Relaxed structures: Fm-3m ZrC(100) on I41md TaAs(001)

1 cell of ZrC(100) on 1 of TaAs(001), with [01-1] along [010]; the film is strained by +3.3% and +3.3% in the plane and −1.2% along its normal. The learned potential PET-MAD placed the film on the substrate, for up to three pairs of terminations. DFT then relaxed up to 6 Å on each side of the interface, with the rest of the substrate held and the rest of the film rigid, and the same atoms of each slab alone.

The interface (4 As, 5 C, 4 Ta and 5 Zr atoms), relaxed in r2SCAN+rVV10:
18
Lattice="3.4374 0 0 0 3.4374 0 0 0 34.56" pbc="T T F"
As 0.003 1.709 6.806
Ta 1.725 3.426 7.764
As 0.004 3.435 9.768
Ta 1.722 1.717 10.751
As 1.72 3.436 12.699
Ta 0.001 1.718 13.641
As 1.719 1.72 15.628
Ta 0 0.001 16.526
C 0 0.001 18.614
Zr 1.719 1.72 18.673
Zr 0 0.002 20.936
C 1.719 1.72 20.913
C 0 0.002 23.25
Zr 1.719 1.72 23.25
Zr 3.437 0.003 25.546
C 1.715 1.718 25.58
Zr 1.715 1.72 27.8
C 0 3.435 27.865

The strained slab of Fm-3m ZrC(100) alone (5 C and 5 Zr atoms), relaxed in r2SCAN+rVV10:
10
Lattice="3.4374 0 0 0 3.4374 0 0 0 22.4" pbc="T T F"
C 3.434 0.001 6.594
Zr 1.714 1.722 6.646
Zr 3.433 0.004 8.885
C 1.714 1.722 8.86
C 3.433 0.004 11.201
Zr 1.715 1.723 11.201
Zr 3.433 0.006 13.497
C 1.711 1.72 13.531
C 3.433 0 15.815
Zr 1.711 1.722 15.75
